Relaxed point defects in Y2CuMg10Si (P4/nmm)

Each is one defect in a periodic cell, named by the atoms that it adds and removes. Nearby atoms may have rearranged, and its site needn't be the most stable one. Unless it was free, the lattice is the bulk crystal's, which may come from another functional.

One interstitial H atom (Cu4HMg40Si4Y8), relaxed in r2SCAN with the lattice free:
57
Lattice="-4.2765 -4.2765 0 -8.553 0 0 21.3826 0 -33.7705" pbc="T T T"
Y 9.509 -3.21 -32.723
Y 14.021 -3.21 -32.723
Cu 11.765 -1.142 -31.862
Cu 16.042 -1.001 -31.862
Mg 7.489 -3.21 -30.072
Mg 11.765 -3.21 -30.106
Mg 9.627 -1.072 -30.115
Mg 13.904 -1.072 -30.115
Mg 9.623 -3.21 -27.704
Mg 13.908 -3.21 -27.704
Mg 11.765 -1.077 -27.709
Mg 16.042 -1.067 -27.709
Mg 7.489 -3.21 -25.341
Mg 11.765 -3.21 -25.346
Mg 9.627 -1.072 -25.345
Mg 13.904 -1.072 -25.345
Mg 7.489 -1.069 -23.021
Mg 11.765 -1.074 -23.021
Mg 5.354 -3.21 -22.929
Mg 9.624 -3.21 -22.929
Mg 3.212 -3.21 -20.592
Mg 7.489 -3.21 -20.587
Mg 5.351 -1.072 -20.587
Mg 9.627 -1.072 -20.587
Si 3.212 -1.072 -18.674
Si 7.489 -1.071 -18.674
Y 1.077 -3.21 -18.043
Y 5.348 -3.21 -18.043
Y 3.212 -1.069 -15.745
Y 7.489 -1.075 -15.745
Si 1.074 -3.21 -15.113
Si 5.351 -3.21 -15.113
Mg -1.064 -3.21 -13.195
Mg 3.212 -3.21 -13.2
Mg 1.074 -1.072 -13.2
Mg 5.351 -1.072 -13.2
Mg -1.064 -1.068 -10.858
Mg 3.212 -1.075 -10.858
Mg -3.2 -3.21 -10.767
Mg 1.072 -3.21 -10.767
Mg -5.341 -3.21 -8.447
Mg -1.064 -3.21 -8.441
Mg -3.203 -1.072 -8.442
Mg 1.074 -1.072 -8.442
Mg -7.484 -3.21 -6.078
Mg -3.197 -3.21 -6.078
Mg -5.341 -1.076 -6.083
Mg -1.064 -1.068 -6.083
Mg -5.341 -3.21 -3.715
Mg -1.064 -3.21 -3.682
Mg -3.203 -1.072 -3.673
Mg 1.074 -1.072 -3.673
Cu -7.55 -3.21 -1.925
Cu -3.132 -3.21 -1.925
Y -5.341 -1.19 -1.065
Y -1.064 -0.954 -1.065
H -5.341 -3.21 -0.008
